Relaxed structures from a DFT study of P on Ge's site at the Lomer edge dislocation in Ge (Fd-3m)

They can include metastable forms and reference structures, such as a clean host or a free molecule. Learned potentials proposed many of the starting structures, and made any amorphous part.

The defect in the dipole's cell (Ge559P, charge -1), relaxed in r2SCAN:
560
Lattice="19.962 -20.1924 -2.0262 19.9653 20.1924 1.9898 0 0 16.0607" pbc="T T T"
Ge 32.644 -6.252 -0.073
Ge 34.84 -4.92 -0.061
Ge 30.514 -4.769 -0.107
Ge 33.483 -0.554 -0.079
Ge 20.062 -18.028 -0.016
Ge 22.162 -16.586 -0.019
Ge 18.194 -16.53 -0.007
Ge 20.489 -12.27 -0.017
Ge 24.496 -12.27 -0.023
Ge 16.584 -12.218 -0.014
Ge 12.655 -12.099 -0.013
Ge 14.657 -10.773 -0.013
Ge 18.554 -10.797 -0.015
Ge 22.493 -10.819 -0.02
Ge 26.56 -10.847 -0.024
Ge 8.646 -6.78 -0.007
Ge 12.636 -6.779 -0.011
Ge 16.506 -6.615 -0.013
Ge 20.373 -6.496 -0.017
Ge 24.393 -6.46 -0.017
Ge 28.505 -6.317 -0.033
Ge 10.64 -5.478 -0.01
Ge 6.785 -5.269 -0.008
Ge 14.497 -5.269 -0.012
Ge 18.336 -5.059 -0.017
Ge 22.306 -5.035 -0.02
Ge 26.348 -4.961 -0.023
Ge 9.4 -1.312 -0.009
Ge 11.89 -1.312 -0.01
Ge 5.648 -0.819 -0.004
Ge 15.641 -0.819 -0.015
Ge 1.627 -0.739 0
Ge 19.668 -0.744 -0.017
Ge 23.704 -0.694 -0.019
Ge 37.525 -0.676 -0.038
Ge 27.822 -0.588 -0.043
Ge 30.604 -3.217 1.924
Ge 33.006 -1.943 1.941
Ge 19.692 -19.44 1.989
Ge 22.339 -15.153 1.989
Ge 18.369 -15.122 1.998
Ge 20.401 -13.689 1.994
Ge 24.426 -13.734 1.986
Ge 16.517 -13.588 1.994
Ge 10.642 -9.438 1.998
Ge 14.654 -9.434 1.995
Ge 18.55 -9.404 1.993
Ge 22.489 -9.37 1.989
Ge 26.558 -9.344 1.985
Ge 30.604 -9.311 1.973
Ge 8.631 -8.111 2
Ge 12.651 -8.11 1.996
Ge 16.577 -7.986 1.995
Ge 20.475 -7.923 1.99
Ge 24.484 -7.923 1.988
Ge 28.563 -7.822 1.978
Ge 10.643 -4.176 1.998
Ge 6.872 -3.907 2
Ge 14.415 -3.907 1.996
Ge 18.16 -3.641 1.991
Ge 22.138 -3.6 1.987
Ge 26.25 -3.493 1.982
Ge 34.961 -3.486 1.967
Ge 8.872 -2.6 1.998
Ge 12.415 -2.602 1.998
Ge 5.198 -2.219 2.002
Ge 16.088 -2.218 1.993
Ge 20.034 -2.154 1.99
Ge 24.052 -2.111 1.988
Ge 37.162 -2.101 1.965
Ge 28.224 -1.973 1.98
Ge 8.28 1.976 2.002
Ge 13.011 1.976 1.995
Ge 4.117 2.118 2.007
Ge 17.177 2.118 1.991
Ge 21.198 2.158 1.989
Ge 25.154 2.209 1.981
Ge 36.104 2.237 1.983
Ge 28.845 2.566 1.963
Ge 32.392 2.579 1.966
Ge 10.644 3.248 1.999
Ge 6.31 3.502 2.003
Ge 14.98 3.502 1.995
Ge 19.093 3.605 1.991
Ge 23.082 3.636 1.987
Ge 26.845 3.882 1.975
Ge 34.394 3.891 1.977
Ge 30.614 4.15 1.971
Ge 8.619 7.836 2
Ge 12.669 7.84 1.996
Ge 16.75 7.929 1.994
Ge 20.766 7.92 1.988
Ge 24.67 7.971 1.983
Ge 28.597 8.092 1.981
Ge 10.64 9.348 1.998
Ge 14.681 9.357 1.994
Ge 18.756 9.374 1.991
Ge 22.699 9.394 1.985
Ge 26.594 9.417 1.983
Ge 30.608 9.419 1.979
Ge 24.74 13.578 1.985
Ge 20.866 13.699 1.99
Ge 16.83 13.75 1.992
Ge 22.907 15.134 1.985
Ge 18.931 15.164 1.987
Ge 20.054 -18.034 3.997
Ge 22.156 -16.589 3.994
Ge 18.176 -16.548 3.997
Ge 20.494 -12.263 3.999
Ge 24.499 -12.268 3.994
Ge 16.581 -12.217 4.001
Ge 12.652 -12.103 4.004
Ge 14.653 -10.775 4.002
Ge 18.553 -10.798 4
Ge 22.497 -10.816 3.997
Ge 26.564 -10.843 3.991
Ge 8.646 -6.779 4.007
Ge 12.638 -6.778 4.003
Ge 16.512 -6.614 4.001
Ge 20.385 -6.494 3.996
Ge 24.418 -6.451 3.992
Ge 28.554 -6.296 3.982
Ge 32.658 -6.288 3.978
Ge 10.641 -5.478 4.005
Ge 6.784 -5.269 4.007
Ge 14.501 -5.269 4.003
Ge 18.345 -5.06 3.998
Ge 22.324 -5.035 3.995
Ge 26.389 -4.954 3.99
Ge 34.823 -4.945 3.977
Ge 30.605 -4.757 3.956
Ge 9.398 -1.312 4.006
Ge 11.889 -1.312 4.005
Ge 5.641 -0.821 4.011
Ge 15.646 -0.82 4
Ge 1.612 -0.744 4.012
Ge 19.676 -0.745 3.998
Ge 23.716 -0.694 3.996
Ge 37.503 -0.69 3.978
Ge 27.824 -0.558 3.99
Ge 33.401 -0.556 3.974
Ge 7.868 0.558 4.009
Ge 13.419 0.558 4.002
Ge 3.767 0.697 4.013
Ge 17.52 0.698 3.998
Ge 21.56 0.749 3.996
Ge 25.597 0.818 3.993
Ge 35.631 0.83 3.978
Ge 29.37 1.3 3.986
Ge 31.864 1.306 3.984
Ge 10.646 4.785 4.007
Ge 6.44 4.965 4.011
Ge 14.851 4.966 4.003
Ge 18.915 5.04 3.998
Ge 22.898 5.055 3.994
Ge 26.752 5.248 3.984
Ge 34.472 5.257 3.982
Ge 30.61 5.455 3.98
Ge 8.594 6.318 4.008
Ge 12.694 6.32 4.004
Ge 16.824 6.462 4.002
Ge 20.86 6.493 3.997
Ge 24.741 6.597 3.989
Ge 28.615 6.758 3.987
Ge 32.604 6.761 3.983
Ge 18.756 10.827 3.999
Ge 22.699 10.787 3.994
Ge 26.594 10.757 3.992
Ge 14.674 10.876 3.993
Ge 24.672 12.206 3.992
Ge 16.757 12.283 3.997
Ge 20.772 12.27 3.996
Ge 12.658 12.412 3.979
Ge 19.111 16.597 3.996
Ge 23.091 16.551 3.994
Ge 21.217 18.041 3.994
Ge 19.691 -19.44 6.005
Ge 22.338 -15.155 6
Ge 18.367 -15.125 5.998
Ge 20.399 -13.693 5.999
Ge 24.424 -13.737 5.998
Ge 16.516 -13.589 6.008
Ge 10.642 -9.437 6.013
Ge 14.656 -9.433 6.009
Ge 18.554 -9.402 6.007
Ge 22.497 -9.365 6.003
Ge 26.569 -9.335 5.997
Ge 30.608 -9.318 5.995
Ge 8.631 -8.111 6.014
Ge 12.652 -8.109 6.011
Ge 16.58 -7.985 6.008
Ge 20.48 -7.921 6.004
Ge 24.495 -7.915 6.001
Ge 28.58 -7.811 5.996
Ge 10.643 -4.176 6.013
Ge 6.871 -3.907 6.015
Ge 14.416 -3.907 6.011
Ge 18.163 -3.642 6.005
Ge 22.144 -3.6 6.002
Ge 26.26 -3.493 5.999
Ge 34.958 -3.49 5.991
Ge 30.611 -3.231 5.995
Ge 8.871 -2.6 6.013
Ge 12.414 -2.602 6.012
Ge 5.195 -2.22 6.018
Ge 16.09 -2.219 6.007
Ge 20.038 -2.154 6.005
Ge 24.059 -2.112 6.003
Ge 37.155 -2.106 5.986
Ge 28.232 -1.971 5.999
Ge 32.99 -1.96 5.991
Ge 8.278 1.975 6.016
Ge 13.012 1.976 6.01
Ge 4.111 2.116 6.02
Ge 17.179 2.117 6.006
Ge 21.199 2.158 6.003
Ge 25.153 2.215 6.001
Ge 36.068 2.221 5.989
Ge 28.84 2.587 5.995
Ge 32.385 2.592 5.995
Ge 10.644 3.246 6.014
Ge 6.307 3.501 6.017
Ge 14.981 3.503 6.01
Ge 19.094 3.606 6.007
Ge 23.08 3.639 6.003
Ge 26.837 3.893 5.997
Ge 34.385 3.9 5.993
Ge 30.61 4.164 5.995
Ge 8.622 7.841 6.014
Ge 12.669 7.843 6.011
Ge 16.747 7.935 6.006
Ge 20.765 7.921 6.004
Ge 24.672 7.967 6
Ge 28.598 8.087 5.997
Ge 10.645 9.355 6.009
Ge 14.677 9.366 6.004
Ge 18.756 9.374 6.006
Ge 22.701 9.391 6.001
Ge 26.596 9.414 5.999
Ge 30.607 9.417 5.995
Ge 24.738 13.579 5.999
Ge 16.831 13.747 6.007
Ge 20.864 13.7 6.003
Ge 22.903 15.133 6.001
Ge 18.925 15.162 6.003
Ge 20.061 -18.029 8.01
Ge 22.162 -16.588 8.007
Ge 18.192 -16.531 8.003
Ge 20.488 -12.271 8.009
Ge 24.498 -12.27 8.003
Ge 16.583 -12.218 8.015
Ge 12.655 -12.099 8.019
Ge 14.657 -10.774 8.016
Ge 18.553 -10.799 8.013
Ge 22.493 -10.822 8.006
Ge 26.563 -10.845 8.002
Ge 8.646 -6.779 8.022
Ge 12.637 -6.778 8.018
Ge 16.511 -6.614 8.016
Ge 20.384 -6.494 8.011
Ge 24.418 -6.45 8.007
Ge 28.554 -6.297 8.01
Ge 32.658 -6.288 8.008
Ge 10.641 -5.478 8.021
Ge 6.784 -5.269 8.023
Ge 14.501 -5.27 8.018
Ge 18.345 -5.06 8.013
Ge 22.323 -5.035 8.01
Ge 26.389 -4.954 8.008
Ge 34.823 -4.944 8.004
Ge 30.605 -4.757 8.033
Ge 9.398 -1.312 8.021
Ge 11.889 -1.312 8.02
Ge 5.64 -0.821 8.026
Ge 15.646 -0.82 8.014
Ge 1.612 -0.744 8.028
Ge 19.675 -0.745 8.012
Ge 23.716 -0.694 8.01
Ge 37.503 -0.691 7.995
Ge 27.825 -0.558 8.008
Ge 33.401 -0.556 8.009
Ge 7.868 0.557 8.023
Ge 13.419 0.558 8.017
Ge 3.766 0.697 8.028
Ge 17.52 0.698 8.013
Ge 21.559 0.749 8.01
Ge 25.596 0.818 8.008
Ge 35.631 0.83 7.999
Ge 29.37 1.3 8.005
Ge 31.864 1.306 8.005
Ge 10.646 4.785 8.02
Ge 6.441 4.966 8.023
Ge 14.85 4.968 8.017
Ge 18.913 5.043 8.013
Ge 22.897 5.055 8.011
Ge 26.752 5.247 8.011
Ge 34.471 5.257 8.003
Ge 30.609 5.455 8.01
Ge 8.597 6.32 8.021
Ge 12.694 6.322 8.019
Ge 16.821 6.466 8.016
Ge 20.86 6.493 8.012
Ge 24.742 6.596 8.009
Ge 28.614 6.757 8.007
Ge 32.603 6.759 8.003
Ge 18.756 10.827 8.014
Ge 22.698 10.789 8.008
Ge 26.594 10.757 8.005
Ge 14.681 10.865 8.018
Ge 24.671 12.206 8.006
Ge 16.756 12.282 8.016
Ge 20.77 12.272 8.011
Ge 12.668 12.387 8.02
Ge 19.107 16.595 8.013
Ge 23.087 16.552 8.01
Ge 21.212 18.04 8.01
Ge 19.707 -19.437 10.016
Ge 22.338 -15.155 10.016
Ge 18.366 -15.127 10.02
Ge 20.398 -13.694 10.018
Ge 24.425 -13.736 10.012
Ge 16.518 -13.588 10.023
Ge 10.642 -9.437 10.028
Ge 14.655 -9.434 10.023
Ge 18.55 -9.405 10.021
Ge 22.487 -9.372 10.012
Ge 26.557 -9.345 10.008
Ge 30.604 -9.312 10.016
Ge 8.631 -8.111 10.03
Ge 12.652 -8.11 10.025
Ge 16.577 -7.986 10.023
Ge 20.474 -7.924 10.018
Ge 24.483 -7.925 10.01
Ge 28.562 -7.823 10.013
Ge 10.643 -4.176 10.028
Ge 6.872 -3.907 10.03
Ge 14.415 -3.908 10.025
Ge 18.16 -3.642 10.02
Ge 22.138 -3.6 10.017
Ge 26.25 -3.493 10.016
Ge 34.961 -3.485 10.014
Ge 8.872 -2.6 10.028
Ge 12.415 -2.602 10.027
Ge 5.198 -2.219 10.033
Ge 16.088 -2.218 10.023
Ge 20.034 -2.154 10.02
Ge 24.051 -2.111 10.018
Ge 37.162 -2.101 10.007
Ge 28.224 -1.972 10.018
Ge 33.005 -1.943 10.042
Ge 8.28 1.976 10.03
Ge 13.012 1.976 10.024
Ge 4.117 2.118 10.034
Ge 17.177 2.118 10.02
Ge 21.197 2.158 10.017
Ge 25.154 2.209 10.02
Ge 36.103 2.235 9.997
Ge 28.845 2.565 10.028
Ge 32.392 2.58 10.023
Ge 10.645 3.247 10.026
Ge 6.31 3.502 10.03
Ge 14.981 3.503 10.024
Ge 19.093 3.606 10.02
Ge 23.082 3.636 10.018
Ge 26.845 3.881 10.019
Ge 34.394 3.891 10.008
Ge 30.613 4.149 10.019
Ge 8.621 7.839 10.03
Ge 12.668 7.842 10.028
Ge 16.747 7.934 10.026
Ge 20.765 7.92 10.019
Ge 24.67 7.97 10.015
Ge 28.597 8.092 10.012
Ge 10.644 9.355 10.032
Ge 14.676 9.366 10.032
Ge 18.755 9.374 10.022
Ge 22.699 9.393 10.016
Ge 26.594 9.417 10.014
Ge 30.608 9.418 10.01
Ge 24.738 13.579 10.014
Ge 16.831 13.747 10.026
Ge 20.864 13.7 10.02
Ge 22.903 15.133 10.017
Ge 18.925 15.163 10.022
Ge 30.604 -3.217 10.065
Ge 20.061 -18.03 12.027
Ge 22.162 -16.588 12.024
Ge 18.185 -16.541 12.028
Ge 20.489 -12.269 12.027
Ge 24.496 -12.271 12.02
Ge 16.584 -12.218 12.031
Ge 12.656 -12.1 12.034
Ge 14.657 -10.773 12.032
Ge 18.554 -10.798 12.029
Ge 22.494 -10.819 12.023
Ge 26.56 -10.848 12.017
Ge 8.646 -6.779 12.037
Ge 12.636 -6.779 12.033
Ge 16.506 -6.615 12.03
Ge 20.373 -6.497 12.024
Ge 24.393 -6.462 12.015
Ge 28.506 -6.317 12.024
Ge 10.64 -5.478 12.036
Ge 6.785 -5.268 12.038
Ge 14.497 -5.27 12.033
Ge 18.336 -5.06 12.029
Ge 22.306 -5.036 12.024
Ge 26.347 -4.962 12.021
Ge 34.839 -4.92 12.042
Ge 9.4 -1.311 12.036
Ge 11.89 -1.313 12.035
Ge 5.647 -0.819 12.04
Ge 15.641 -0.82 12.029
Ge 1.627 -0.739 12.042
Ge 19.667 -0.744 12.027
Ge 23.703 -0.693 12.025
Ge 37.525 -0.677 12.01
Ge 27.82 -0.587 12.041
Ge 7.872 0.559 12.037
Ge 13.417 0.559 12.031
Ge 3.776 0.7 12.041
Ge 17.516 0.699 12.027
Ge 21.553 0.749 12.024
Ge 25.597 0.805 12.028
Ge 35.659 0.852 11.996
Ge 29.387 1.264 12.034
Ge 31.891 1.274 12.029
Ge 10.646 4.784 12.034
Ge 6.44 4.964 12.038
Ge 14.851 4.966 12.032
Ge 18.915 5.04 12.028
Ge 22.899 5.053 12.025
Ge 26.753 5.249 12.022
Ge 34.475 5.255 12.014
Ge 30.612 5.462 12.019
Ge 8.594 6.317 12.036
Ge 12.694 6.32 12.034
Ge 16.824 6.461 12.031
Ge 20.861 6.492 12.027
Ge 24.741 6.597 12.023
Ge 28.614 6.76 12.02
Ge 32.609 6.761 12.015
Ge 18.755 10.827 12.03
Ge 22.698 10.789 12.023
Ge 26.594 10.758 12.021
Ge 14.674 10.876 12.043
Ge 24.671 12.207 12.022
Ge 16.756 12.283 12.035
Ge 20.771 12.271 12.026
Ge 19.111 16.597 12.031
Ge 23.09 16.552 12.025
Ge 21.216 18.041 12.027
Ge 32.644 -6.253 12.058
Ge 30.514 -4.77 12.094
Ge 33.48 -0.555 12.063
Ge 12.657 12.411 12.06
Ge 19.707 -19.437 14.038
Ge 22.339 -15.155 14.032
Ge 18.366 -15.127 14.037
Ge 20.398 -13.694 14.034
Ge 24.425 -13.736 14.029
Ge 16.518 -13.588 14.04
Ge 10.642 -9.437 14.043
Ge 14.655 -9.433 14.04
Ge 18.55 -9.404 14.037
Ge 22.488 -9.37 14.031
Ge 26.551 -9.35 14.027
Ge 30.599 -9.323 14.025
Ge 8.631 -8.11 14.045
Ge 12.652 -8.109 14.041
Ge 16.577 -7.985 14.039
Ge 20.475 -7.921 14.034
Ge 24.483 -7.919 14.03
Ge 28.555 -7.834 14.026
Ge 10.644 -4.176 14.043
Ge 6.88 -3.907 14.046
Ge 14.409 -3.908 14.041
Ge 18.139 -3.642 14.036
Ge 22.088 -3.605 14.032
Ge 26.12 -3.516 14.03
Ge 35.068 -3.426 14.02
P 30.379 -3.279 14.024
Ge 8.877 -2.6 14.044
Ge 12.413 -2.601 14.043
Ge 5.212 -2.217 14.048
Ge 16.077 -2.218 14.038
Ge 20.006 -2.155 14.035
Ge 23.983 -2.118 14.033
Ge 28.101 -2.08 14.03
Ge 37.239 -2.103 14.016
Ge 33.074 -1.99 14.022
Ge 8.281 1.976 14.046
Ge 13.012 1.976 14.04
Ge 17.178 2.117 14.036
Ge 21.199 2.157 14.033
Ge 25.156 2.208 14.031
Ge 36.091 2.227 14.02
Ge 28.851 2.575 14.026
Ge 32.391 2.59 14.025
Ge 10.644 3.247 14.043
Ge 6.31 3.502 14.046
Ge 14.981 3.502 14.04
Ge 19.094 3.604 14.036
Ge 23.083 3.635 14.033
Ge 26.845 3.882 14.027
Ge 34.395 3.895 14.023
Ge 30.615 4.159 14.025
Ge 8.619 7.836 14.044
Ge 12.668 7.84 14.042
Ge 16.75 7.929 14.038
Ge 20.766 7.92 14.034
Ge 24.67 7.971 14.029
Ge 28.598 8.092 14.027
Ge 10.64 9.348 14.043
Ge 14.681 9.357 14.041
Ge 18.756 9.374 14.037
Ge 22.699 9.394 14.031
Ge 26.594 9.417 14.029
Ge 30.609 9.418 14.025
Ge 24.739 13.579 14.029
Ge 20.866 13.7 14.033
Ge 16.83 13.751 14.04
Ge 22.906 15.134 14.033
Ge 18.931 15.164 14.039
Ge 4.118 2.117 14.051
Ge 13.417 0.559 16.048
Ge 17.516 0.699 16.044
Ge 21.553 0.749 16.042
Ge 25.598 0.805 16.034
Ge 35.66 0.854 16.044
Ge 29.387 1.265 16.017
Ge 31.891 1.274 16.022
Ge 14.851 4.966 16.048
Ge 18.915 5.039 16.043
Ge 22.899 5.053 16.04
Ge 26.753 5.249 16.032
Ge 34.476 5.255 16.031
Ge 30.612 5.462 16.032
Ge 12.694 6.32 16.05
Ge 16.824 6.461 16.046
Ge 20.861 6.492 16.042
Ge 24.741 6.597 16.036
Ge 28.615 6.76 16.034
Ge 32.609 6.761 16.031
Ge 18.756 10.826 16.045
Ge 22.698 10.79 16.038
Ge 26.593 10.758 16.036
Ge 14.685 10.861 16.048
Ge 24.671 12.208 16.037
Ge 16.757 12.282 16.046
Ge 20.77 12.273 16.041
Ge 12.666 12.376 16.05
Ge 19.165 16.6 16.044
Ge 23.112 16.553 16.04
Ge 21.251 18.046 16.041
Ge 7.872 0.559 16.055
Ge 3.776 0.7 16.06
Ge 10.646 4.784 16.051
Ge 6.44 4.964 16.055
Ge 8.594 6.317 16.052
